Relaxed structures from a DFT study of these cases:
- an O vacancy near the interface of amorphous Al2O3 on amorphous In3GaZn2O8
- an O vacancy with added 2 H near the interface of amorphous Al2O3 on amorphous In3GaZn2O8

They can include metastable forms and reference structures, such as a clean host or a free molecule. Learned potentials proposed many of the starting structures, and made any amorphous part.

A periodic cell (Al52Ga10H2In30O157Zn20, charge +3, net moment 1 μB), relaxed in HSE06:
271
Lattice="11 0 0 0 11 0 0 0 26.1985" pbc="T T T"
O 0.323 10.045 0.22
O 7.536 9.454 0.272
In 8.237 3.511 0.405
O 5.424 7.13 0.372
In 2.571 3.728 0.631
Zn 3.616 0.323 0.744
Zn 6.914 0.224 0.776
O 9.195 5.183 0.986
Ga 5.71 5.293 0.98
O 6.046 3.236 1.113
In 3.433 7.444 1.107
O 1.303 7.699 1.15
In 9.391 9.092 1.087
O 3.853 5.202 1.395
In 0.076 6 1.413
Zn 0.074 2.409 1.612
O 9.207 2.246 1.695
O 3.276 9.659 1.73
O 3.316 2.029 1.89
Zn 1.341 9.71 1.95
O 1.044 3.975 2.274
O 5.856 0.142 2.415
O 9.464 7.477 2.394
O 0.88 0.787 2.561
O 8.865 10.503 2.58
In 5.377 2.146 2.737
O 6.498 5.73 2.678
Zn 8.439 5.737 2.695
O 3.951 7.253 3.139
Zn 4.124 5.157 3.388
Ga 10.339 0.096 3.488
Ga 2.363 1.538 3.45
Zn 8.901 2.713 3.523
O 0.572 6.499 3.619
O 0.243 9.435 3.62
In 4.268 9.456 3.557
O 7.179 1.973 3.922
O 9.432 4.511 3.996
Ga 10.204 7.732 4.095
In 7.261 10.71 4.118
O 4.729 3.495 4.167
O 6.133 8.947 4.192
O 3.517 0.34 4.28
In 0.643 4.436 4.309
Zn 2.329 7.09 4.261
In 6.392 6.911 4.543
O 10.06 1.483 4.616
O 2.67 5.263 4.821
O 1.78 2.571 4.869
O 8.516 7.135 4.974
O 2.948 8.684 5.203
Zn 1.187 9.471 5.348
In 6.337 2.885 5.588
O 8.794 10.181 5.588
O 6.835 4.992 5.664
O 10.811 8.112 5.889
Zn 4.333 0.531 6.01
O 6.351 0.521 5.97
In 8.94 5.026 6.012
In 3.144 3.844 6.147
O 0.078 4.835 6.302
O 5.196 6.962 6.276
In 9.144 1.05 6.46
Zn 1.172 1.555 6.475
O 4.552 2.403 6.614
O 8.152 2.966 6.742
In 8.827 8.408 6.77
O 1.234 10.632 6.832
Zn 0.354 6.579 7.038
In 3.866 8.256 7.076
Zn 5.844 5.462 7.298
O 10.643 1.827 7.576
O 9.32 6.461 7.616
O 4.322 10.316 7.597
O 2.139 2.82 7.708
O 1.746 7.781 7.865
O 7.17 8.795 7.97
In 6.439 10.796 7.965
O 4.179 4.712 8.113
Ga 0.884 9.481 8.181
O 8.338 0.589 8.396
In 4.023 2.565 8.682
In 7.801 2.796 8.819
O 5.959 1.715 8.941
O 6.832 4.849 8.943
O 10.155 9.23 8.858
In 0.397 3.031 9.004
Zn 8.648 5.635 9.223
O 4.334 8.02 9.166
O 9.501 3.891 9.66
In 3.882 10.134 9.733
Zn 2.268 7.543 9.791
In 6.509 8.094 9.784
O 1.777 9.741 9.789
In 9.311 0.095 10.129
O 3.253 1.146 10.061
In 4.827 5.24 10.056
O 6 10.106 10.229
O 1.783 3.713 10.38
O 8.48 7.206 10.431
Ga 10.129 8.086 10.369
O 10.815 1.447 10.488
O 0.526 6.953 10.635
Zn 1.458 0.478 10.672
O 4.644 3.286 10.723
O 8.025 1.76 10.877
Zn 6.05 1.891 10.936
O 3.201 6.348 11.054
O 5.97 6.573 11.197
Ga 2.979 2.715 11.496
O 9.802 9.536 11.571
In 9.414 3.028 11.732
In 1.465 5.312 11.74
O 3.651 9.498 11.867
Zn 7.82 6.404 12.168
Zn 5.563 10.285 12.188
O 2.062 1.3 12.374
In 4.417 7.497 12.357
O 10.85 4.239 12.529
O 7.99 4.502 12.65
O 5.618 1.132 12.691
O 3.02 4.104 12.73
O 6.099 8.628 12.893
H 6.356 1.362 13.271
Ga 9.876 8.916 13.336
O 10.01 1.667 13.485
In 2.402 9.572 13.534
O 8.595 7.582 13.58
Ga 0.849 1.477 13.709
O 0.621 8.369 13.676
O 3.32 7.718 14.069
Al 0.065 4.295 14.259
O 1.229 5.595 14.282
Al 7.96 4.298 14.366
Zn 3.034 4.317 14.528
O 1.266 10.936 14.637
O 7.545 2.59 14.731
In 7.085 8.663 14.668
O 1.101 2.954 14.786
O 9.346 9.927 14.854
Ga 4.55 0.075 14.957
Al 0.871 7.155 14.961
O 9.555 4.649 15.116
O 6.313 10.53 15.179
In 9.19 1.125 15.319
H 6.794 2.456 15.327
O 7.222 5.608 15.338
O 3.31 9.669 15.736
O 3.981 5.796 15.849
O 10.304 7.327 15.805
Al 3.686 7.699 15.892
O 5.61 7.676 15.968
Al 8.857 6.298 16.051
O 5.111 1.458 16.166
O 1.967 7.118 16.318
Al 9.807 8.976 16.331
O 2.982 3.616 16.39
Al 5.69 5.816 16.362
Al 1.829 10.569 16.352
Al 1.263 2.714 16.648
O 8.14 8.169 16.622
O 10.454 2.202 16.679
Al 2.342 5.376 16.8
Al 6.306 0.261 16.932
O 8.108 0.387 16.931
O 2.104 1.188 16.908
O 0.315 9.736 16.973
Al 4.467 2.868 17.084
O 5.736 4.122 17.111
O 0.675 4.451 17.05
Al 9.862 3.797 17.331
O 8.908 5.339 17.533
O 8.159 3.037 17.618
Al 6.496 8.173 17.552
O 5.578 9.798 17.596
O 3.894 7.764 17.923
Al 7.283 4.526 18.027
O 6.545 6.323 17.951
O 2.591 10.252 18.208
Al 8.082 1.475 18.349
Al 4.095 9.409 18.446
O 2.568 5.389 18.537
O 6.395 1.091 18.64
O 4.043 2.188 18.613
Al 0.869 9.622 18.737
Al 2.503 1.148 18.812
O 1.393 2.642 18.763
Al 2.811 7.016 19.129
O 10.178 3.557 19.152
Al 1.137 4.438 19.161
O 1.383 8.02 19.277
O 6.802 8.409 19.288
O 10.181 9.121 19.291
O 0.795 0.281 19.529
O 9.307 0.974 19.48
Al 10.868 1.931 19.548
O 0.05 5.789 19.497
Al 7.205 6.713 19.731
O 7.512 4.722 19.809
Al 5.09 1.553 19.934
Al 9.437 5.06 19.971
Al 10.652 7.46 19.961
O 8.915 6.81 20.06
O 4.493 9.364 20.175
Al 9.432 10.365 20.262
O 3.373 0.788 20.443
Al 6.282 9.67 20.479
O 3.506 6.746 20.731
O 1.829 4.303 20.933
O 5.978 6.304 20.939
O 5.913 2.83 20.973
O 7.949 10.017 21.012
O 5.829 0.37 21.125
O 0.413 1.946 21.265
Al 6.156 4.57 21.331
Al 0.875 0.228 21.47
O 1.895 9.787 21.483
Al 3.625 10.28 21.482
O 9.835 4.637 21.643
Al 2.91 5.448 21.736
O 0.076 7.439 21.683
Al 4.899 7.449 21.806
O 10.316 10.484 21.754
Al 1.329 3.104 22.124
O 6.155 8.735 22.064
Al 6.573 1.638 22.241
O 4.343 4.536 22.288
Al 1.616 8.161 22.414
Al 0.064 5.769 22.553
O 3.527 8.468 22.61
O 8.189 2.317 22.691
Al 7.583 9.565 22.679
O 7.168 4.834 22.834
O 1.847 6.327 22.833
O 2.706 2.388 23.006
Al 8.823 4.133 23.011
O 4.008 10.963 23.174
O 0.991 0.408 23.389
O 0.619 4.073 23.357
Al 10.426 10.021 23.441
O 7.037 0.085 23.496
Al 4.131 3.283 23.496
O 8.976 8.906 23.511
O 5.561 2.25 23.65
O 5.05 6.73 23.581
Al 2.631 0.811 23.824
O 9.735 5.868 23.772
O 0.707 8.826 23.885
Al 6.465 5.822 24.139
Al 4.078 8.08 24.239
Al 8.584 1.56 24.262
Al 5.412 10.924 24.284
Al 9.192 7.37 24.434
O 9.837 0.343 24.583
O 9.353 3.346 24.626
O 7.468 7.147 24.794
O 5.34 9.213 24.821
Al 0.08 3.814 24.988
O 3.994 3.346 25.271
Al 0.538 0.572 25.369
O 2.765 8.02 25.355
O 2.356 0.504 25.494
O 6.427 4.654 25.468
O 7.449 1.809 25.618
Al 5.686 2.601 25.562
Al 0.961 8.394 25.637
O 5.188 0.787 25.828
O 10.213 7.749 25.808
Al 6.494 8.262 25.786
O 0.52 2.299 25.857
O 1.002 4.927 25.987

A periodic cell (Al52Ga10H2In30O157Zn20, charge +2), relaxed in HSE06:
271
Lattice="11 0 0 0 11 0 0 0 26.1985" pbc="T T T"
O 0.32 10.062 0.21
O 7.531 9.472 0.254
In 8.244 3.529 0.394
In 2.575 3.765 0.649
O 5.529 7.179 0.598
Zn 6.912 0.23 0.802
Zn 3.591 0.347 0.767
O 9.23 5.18 1.028
Ga 5.737 5.302 1.038
O 5.993 3.211 1.148
In 3.468 7.473 1.096
O 1.317 7.716 1.145
In 9.38 9.103 1.072
O 3.865 5.23 1.416
In 0.089 6.025 1.406
Zn 0.057 2.443 1.606
O 9.188 2.268 1.713
O 3.268 9.682 1.749
O 3.304 2.048 1.92
Zn 1.329 9.709 1.944
O 1.047 3.997 2.281
O 5.851 0.143 2.447
O 9.456 7.506 2.408
O 0.863 0.809 2.557
O 8.854 10.509 2.582
Zn 8.45 5.752 2.712
In 5.354 2.147 2.778
O 6.509 5.676 2.766
O 3.934 7.276 3.157
Zn 4.125 5.184 3.403
Ga 10.33 0.113 3.476
Ga 2.342 1.539 3.46
Zn 8.879 2.732 3.535
O 0.568 6.526 3.631
O 0.248 9.46 3.636
In 4.264 9.461 3.574
O 7.163 1.981 3.956
O 9.432 4.519 4.023
Ga 10.203 7.761 4.107
In 7.253 10.713 4.137
O 4.708 3.514 4.211
O 6.128 8.95 4.22
O 3.502 0.349 4.302
In 0.636 4.462 4.313
Zn 2.324 7.117 4.28
O 10.044 1.49 4.615
In 6.396 6.921 4.578
O 2.664 5.286 4.833
O 1.765 2.582 4.876
O 8.523 7.152 5.001
O 2.959 8.696 5.243
Zn 1.198 9.494 5.366
In 6.328 2.897 5.62
O 8.786 10.186 5.6
O 6.831 5.012 5.695
O 10.82 8.138 5.906
Zn 4.318 0.514 6.042
O 6.332 0.513 5.997
In 8.944 5.038 6.032
In 3.148 3.834 6.118
O 0.084 4.859 6.309
O 5.226 7.018 6.35
In 9.134 1.066 6.458
Zn 1.179 1.571 6.49
O 4.539 2.398 6.631
O 8.147 2.98 6.755
In 8.829 8.425 6.796
O 1.284 10.65 6.859
Zn 0.369 6.602 7.038
In 3.876 8.29 7.142
Zn 5.858 5.489 7.327
O 10.643 1.839 7.566
O 9.339 6.476 7.633
O 2.131 2.862 7.722
O 4.301 10.321 7.652
O 1.785 7.79 7.885
O 7.203 8.806 8.045
In 6.424 10.804 8.001
O 4.188 4.739 8.129
Ga 0.951 9.503 8.214
O 8.33 0.607 8.38
In 4.016 2.603 8.69
In 7.788 2.797 8.841
O 10.201 9.265 8.848
O 6.855 4.824 8.941
O 5.936 1.761 8.959
In 0.39 3.02 9.022
Zn 8.649 5.635 9.222
O 4.309 8.075 9.342
O 9.504 3.887 9.674
Zn 2.34 7.527 9.809
O 1.827 9.729 9.845
In 6.597 8.242 9.938
In 3.936 10.197 9.86
In 9.3 0.098 10.109
O 3.213 1.182 10.052
In 4.884 5.216 10.055
O 6.026 10.254 10.19
Ga 10.157 8.121 10.342
O 1.792 3.72 10.421
O 8.531 7.228 10.421
O 10.816 1.433 10.453
O 0.549 6.974 10.57
Zn 1.429 0.444 10.703
O 4.612 3.309 10.777
O 8.002 1.71 10.854
Zn 6.012 1.704 10.956
O 6.027 6.55 11.131
O 3.192 6.248 11.158
Ga 2.992 2.651 11.467
O 9.859 9.554 11.554
In 1.309 5.335 11.655
In 9.354 2.957 11.757
Zn 7.883 6.375 12.116
O 3.692 9.604 12.059
In 4.5 7.62 12.159
O 2.026 1.315 12.358
O 10.829 4.151 12.48
O 7.972 4.503 12.573
O 6.244 8.659 12.622
O 5.386 1.323 12.731
Zn 5.546 10.447 12.846
O 2.935 3.882 13.011
Ga 9.9 8.951 13.32
O 9.973 1.542 13.394
O 8.667 7.557 13.511
In 2.41 9.445 13.637
Ga 0.781 1.392 13.676
H 2.407 3.401 13.687
O 0.623 8.31 13.694
O 1.172 5.637 14.05
O 3.513 7.388 13.966
H 5.305 3.818 14.15
Zn 3.317 5.433 14.094
Ga 5.783 2.309 14.223
Al 0.064 4.27 14.207
Al 7.94 4.28 14.296
In 7.078 8.492 14.539
O 7.612 2.579 14.59
O 1.273 10.896 14.59
O 1.067 2.908 14.704
O 6.363 10.418 14.696
O 9.398 9.926 14.836
O 9.55 4.704 14.988
Al 0.78 7.081 14.97
In 9.049 1.117 15.243
O 7.24 5.613 15.298
O 3.046 9.334 15.641
O 10.269 7.27 15.844
O 5.222 1.596 15.9
O 4.035 5.738 15.911
Al 3.67 7.635 15.928
O 5.622 7.641 15.917
Al 8.881 6.162 16.025
O 1.959 6.879 16.223
Al 6.113 0.084 16.28
Al 9.785 8.951 16.301
Al 1.828 10.491 16.291
O 2.949 3.512 16.424
Al 5.756 5.798 16.382
O 10.373 2.144 16.59
Al 1.253 2.663 16.556
O 8.126 8.21 16.564
O 7.808 0.379 16.796
Al 2.361 5.169 16.764
O 2.023 1.117 16.874
O 0.289 9.701 16.942
Al 4.491 2.853 16.975
O 0.613 4.355 16.996
O 5.734 4.138 17.182
Al 9.8 3.622 17.413
O 5.497 9.816 17.35
O 8.851 5.165 17.487
Al 6.533 8.231 17.469
O 8.058 2.874 17.836
O 6.584 6.379 17.941
O 3.854 7.757 17.866
Al 7.254 4.428 18.106
O 2.601 10.231 18.168
Al 7.901 1.225 18.362
Al 4.112 9.411 18.367
O 4.195 1.99 18.458
O 2.516 5.329 18.497
Al 2.518 1.12 18.72
Al 0.829 9.623 18.684
O 1.404 2.596 18.761
Al 2.704 6.987 18.983
Al 1.09 4.391 19.148
O 6.453 0.598 19.157
O 10.197 3.513 19.193
O 1.316 8.009 19.172
O 6.808 8.539 19.21
O 9.338 0.884 19.342
O 10.143 9.109 19.27
O 0.813 0.23 19.533
Al 10.88 1.864 19.541
O 0.006 5.77 19.451
Al 7.184 6.803 19.687
O 7.481 4.761 19.853
Al 10.639 7.454 19.92
Al 5.057 1.543 19.982
Al 9.405 5.061 19.979
O 8.895 6.828 20.021
O 4.52 9.375 20.137
Al 6.362 9.993 20.295
Al 9.463 10.365 20.264
O 3.326 0.881 20.405
O 3.418 6.802 20.573
O 1.815 4.328 20.917
O 5.906 6.401 20.866
O 5.892 2.849 20.966
O 7.955 10.229 21.058
O 0.442 1.92 21.26
Al 6.1 4.65 21.336
Al 4.814 7.776 21.324
O 5.55 0.381 21.384
Al 0.95 0.208 21.466
O 2.052 9.83 21.535
Al 3.772 10.484 21.495
O 9.812 4.653 21.643
O 0.122 7.445 21.628
Al 2.92 5.517 21.666
O 10.401 10.431 21.725
O 6.16 8.808 21.94
Al 1.345 3.112 22.108
O 4.334 4.584 22.218
Al 6.488 1.697 22.31
Al 1.67 8.175 22.394
Al 0.08 5.778 22.538
O 3.603 8.315 22.583
O 8.143 2.313 22.698
Al 7.532 9.601 22.653
O 7.15 4.869 22.832
O 1.859 6.329 22.81
O 2.732 2.43 23.021
Al 8.79 4.118 22.99
O 0.61 4.069 23.339
O 3.954 10.937 23.293
O 0.994 0.431 23.418
Al 10.422 10.017 23.424
Al 4.118 3.404 23.524
O 8.95 8.921 23.464
O 7 0.102 23.556
O 5.556 2.387 23.692
O 9.776 5.903 23.767
Al 2.62 0.869 23.882
O 0.71 8.822 23.86
O 4.974 6.471 24.046
Al 6.512 5.782 24.232
Al 4.104 7.931 24.214
Al 8.524 1.526 24.264
Al 5.385 10.826 24.342
Al 9.207 7.399 24.413
O 9.81 0.335 24.558
O 9.319 3.37 24.608
O 7.512 7.136 24.832
O 5.349 9.121 24.807
Al 0.053 3.838 24.97
O 3.99 3.393 25.306
Al 0.502 0.598 25.361
O 2.779 8.056 25.35
O 2.317 0.603 25.552
Al 5.667 2.591 25.595
O 6.565 4.636 25.582
Al 0.978 8.412 25.621
O 7.437 1.8 25.652
O 5.168 0.769 25.836
O 10.222 7.778 25.797
Al 6.505 8.226 25.812
O 0.433 2.319 25.853
O 0.999 4.93 25.981

A periodic cell (Al52Ga10H2In30O157Zn20, charge +2), relaxed in HSE06:
271
Lattice="11 0 0 0 11 0 0 0 26.1985" pbc="T T T"
O 0.324 10.046 0.218
O 7.531 9.447 0.275
In 8.239 3.514 0.382
O 5.428 7.125 0.374
In 2.565 3.73 0.627
Zn 3.607 0.329 0.746
Zn 6.902 0.217 0.775
O 9.185 5.187 0.991
Ga 5.707 5.287 0.977
O 6.036 3.238 1.106
In 3.437 7.448 1.111
O 1.306 7.699 1.148
In 9.39 9.1 1.085
O 3.848 5.204 1.399
In 0.065 6.008 1.405
Zn 0.064 2.412 1.609
O 9.196 2.261 1.696
O 3.268 9.664 1.738
O 3.303 2.034 1.895
Zn 1.333 9.719 1.952
O 1.038 3.975 2.28
O 5.846 0.144 2.416
O 9.457 7.483 2.394
O 0.871 0.801 2.573
O 8.855 10.509 2.581
In 5.372 2.149 2.73
O 6.484 5.734 2.682
Zn 8.424 5.744 2.696
O 3.944 7.258 3.149
Zn 4.119 5.154 3.396
Ga 10.326 0.106 3.492
Ga 2.35 1.56 3.467
Zn 8.883 2.724 3.523
O 0.565 6.508 3.618
O 0.234 9.446 3.622
In 4.251 9.467 3.57
O 7.166 1.974 3.931
O 9.413 4.52 4.002
Ga 10.192 7.738 4.098
In 7.244 10.725 4.132
O 4.723 3.487 4.158
O 6.117 8.96 4.202
O 3.496 0.35 4.29
In 0.629 4.446 4.308
Zn 2.32 7.097 4.27
O 10.044 1.496 4.618
In 6.376 6.923 4.556
O 2.668 5.27 4.831
O 1.767 2.587 4.896
O 8.499 7.154 4.976
O 2.93 8.696 5.211
Zn 1.17 9.491 5.358
In 6.298 2.891 5.593
O 8.775 10.208 5.594
O 6.808 5.007 5.662
O 10.794 8.128 5.887
O 6.306 0.547 5.983
Zn 4.289 0.553 6.031
In 8.919 5.029 6.02
In 3.09 3.886 6.212
O 0.068 4.864 6.29
O 5.182 6.986 6.301
In 9.131 1.076 6.47
Zn 1.149 1.587 6.513
O 4.504 2.431 6.634
O 8.113 2.977 6.743
In 8.818 8.431 6.78
O 1.209 10.655 6.844
Zn 0.33 6.598 7.049
In 3.842 8.278 7.095
Zn 5.83 5.474 7.308
O 10.611 1.901 7.575
O 9.289 6.465 7.615
O 4.283 10.338 7.621
O 2.101 2.852 7.774
O 1.732 7.786 7.866
O 7.146 8.844 7.956
In 6.391 10.844 7.991
O 4.148 4.732 8.128
Ga 0.883 9.485 8.19
O 8.306 0.612 8.397
In 3.999 2.585 8.719
In 7.769 2.804 8.834
O 10.136 9.234 8.815
O 6.809 4.83 8.93
O 5.92 1.755 8.997
In 0.37 3.021 9.091
Zn 8.621 5.631 9.235
O 4.268 8.036 9.192
O 9.46 3.88 9.684
Zn 2.306 7.524 9.814
In 6.523 8.161 9.775
O 1.759 9.732 9.806
In 3.855 10.14 9.787
In 9.263 0.094 10.138
O 3.219 1.159 10.075
In 4.805 5.263 10.065
O 5.959 10.148 10.234
Ga 10.116 8.107 10.337
O 8.493 7.218 10.41
O 10.792 1.415 10.461
O 1.784 3.747 10.477
O 0.512 6.964 10.565
Zn 1.419 0.438 10.712
O 4.587 3.335 10.807
O 7.963 1.722 10.886
Zn 6.002 1.912 11.033
O 3.173 6.279 11.137
O 6.009 6.628 11.062
Ga 2.956 2.677 11.529
O 9.807 9.546 11.54
In 1.309 5.388 11.749
In 9.308 2.97 11.793
O 3.639 9.46 11.95
Zn 7.808 6.417 12.165
Zn 5.481 10.352 12.26
O 2.014 1.294 12.363
In 4.539 7.458 12.388
O 10.823 4.099 12.469
O 7.952 4.516 12.624
O 5.401 1.19 12.729
O 6.145 8.701 12.853
O 2.988 3.837 13.1
H 5.212 5.683 13.257
Ga 9.886 8.925 13.317
O 9.968 1.542 13.435
O 8.585 7.608 13.539
In 2.452 9.463 13.649
Ga 0.786 1.399 13.696
O 0.619 8.362 13.652
H 2.412 3.429 13.785
Zn 3.801 5.346 14.03
O 1.085 5.658 13.967
O 3.295 7.467 14.053
Al 0.048 4.268 14.194
Al 7.913 4.228 14.343
Ga 6.066 1.41 14.399
O 7.549 2.517 14.577
O 1.298 10.913 14.613
O 1.077 2.926 14.709
In 7.102 8.742 14.652
O 9.385 9.915 14.835
Al 0.848 7.104 14.902
O 6.536 10.723 15.035
O 9.541 4.615 15.05
In 9.132 1.109 15.314
O 7.253 5.561 15.357
O 3.086 9.392 15.699
O 10.293 7.289 15.767
O 4.049 5.773 15.933
Al 3.627 7.66 15.94
O 5.642 7.68 15.938
Al 8.893 6.207 16.004
O 5.268 1.617 16.076
O 1.932 6.89 16.244
Al 9.82 8.952 16.301
Al 1.848 10.514 16.318
O 2.97 3.548 16.417
Al 5.763 5.843 16.394
O 10.452 2.169 16.625
Al 1.298 2.683 16.557
O 8.152 8.215 16.593
Al 6.257 0.262 16.842
Al 2.394 5.215 16.768
O 2.047 1.136 16.907
O 8.092 0.343 16.952
Al 4.494 2.908 17.037
O 0.662 4.382 17.029
O 0.313 9.697 16.966
O 5.743 4.178 17.201
Al 9.88 3.726 17.341
O 8.936 5.284 17.515
Al 6.547 8.21 17.507
O 5.551 9.779 17.47
O 8.165 2.989 17.658
O 3.859 7.739 17.899
Al 7.314 4.495 18.035
O 6.617 6.37 17.953
O 2.6 10.24 18.207
Al 8.054 1.412 18.355
Al 4.103 9.393 18.39
O 4.081 2.113 18.531
O 2.565 5.345 18.524
O 6.381 0.982 18.671
Al 0.868 9.607 18.712
Al 2.512 1.138 18.757
O 1.407 2.607 18.808
Al 1.132 4.402 19.136
Al 2.79 6.977 19.097
O 10.198 3.536 19.162
O 1.381 8.005 19.263
O 6.82 8.46 19.257
O 10.182 9.101 19.293
O 0.782 0.243 19.541
O 9.309 0.963 19.485
O 0.058 5.772 19.49
Al 10.881 1.904 19.553
Al 7.219 6.752 19.701
O 7.529 4.714 19.815
Al 5.083 1.537 19.902
Al 10.667 7.447 19.947
Al 9.448 5.05 19.96
O 8.925 6.806 20.051
O 4.509 9.392 20.128
Al 9.446 10.354 20.253
O 3.363 0.818 20.429
Al 6.289 9.704 20.453
O 3.508 6.738 20.706
O 5.913 2.829 20.946
O 1.821 4.298 20.936
O 5.995 6.316 20.914
O 7.948 10.058 21.014
O 5.783 0.369 21.162
O 0.405 1.919 21.284
Al 6.193 4.574 21.285
Al 3.658 10.323 21.442
Al 0.883 0.205 21.451
O 1.933 9.793 21.501
O 9.839 4.633 21.64
Al 2.914 5.441 21.715
O 0.096 7.428 21.672
Al 4.905 7.446 21.785
O 10.329 10.452 21.752
O 6.16 8.741 22.039
Al 1.331 3.089 22.114
Al 6.554 1.654 22.225
O 4.343 4.533 22.279
Al 1.637 8.153 22.403
Al 0.079 5.758 22.542
O 3.539 8.437 22.604
O 8.178 2.307 22.683
Al 7.585 9.567 22.666
O 7.179 4.827 22.816
O 1.861 6.315 22.831
O 2.704 2.371 23.008
Al 8.827 4.112 22.996
O 4.007 10.948 23.178
O 0.979 0.386 23.411
O 0.623 4.057 23.354
Al 10.435 10.01 23.438
O 7.049 0.083 23.514
Al 4.123 3.284 23.485
O 8.974 8.899 23.505
O 5.557 2.253 23.646
O 5.074 6.723 23.574
Al 2.626 0.792 23.82
O 9.758 5.865 23.773
O 0.711 8.806 23.883
Al 6.481 5.81 24.124
Al 8.549 1.518 24.247
Al 4.087 8.062 24.229
Al 5.412 10.913 24.281
Al 9.204 7.365 24.427
O 9.823 0.328 24.583
O 9.344 3.339 24.619
O 7.482 7.132 24.796
O 5.348 9.201 24.815
Al 0.072 3.809 24.978
O 3.99 3.351 25.266
Al 0.532 0.572 25.356
O 2.777 8.017 25.357
O 2.353 0.51 25.497
O 6.434 4.648 25.462
O 7.44 1.804 25.619
Al 5.679 2.599 25.554
Al 0.968 8.39 25.633
O 5.181 0.782 25.824
O 10.214 7.749 25.812
Al 6.501 8.249 25.778
O 0.508 2.296 25.857
O 0.991 4.92 25.989
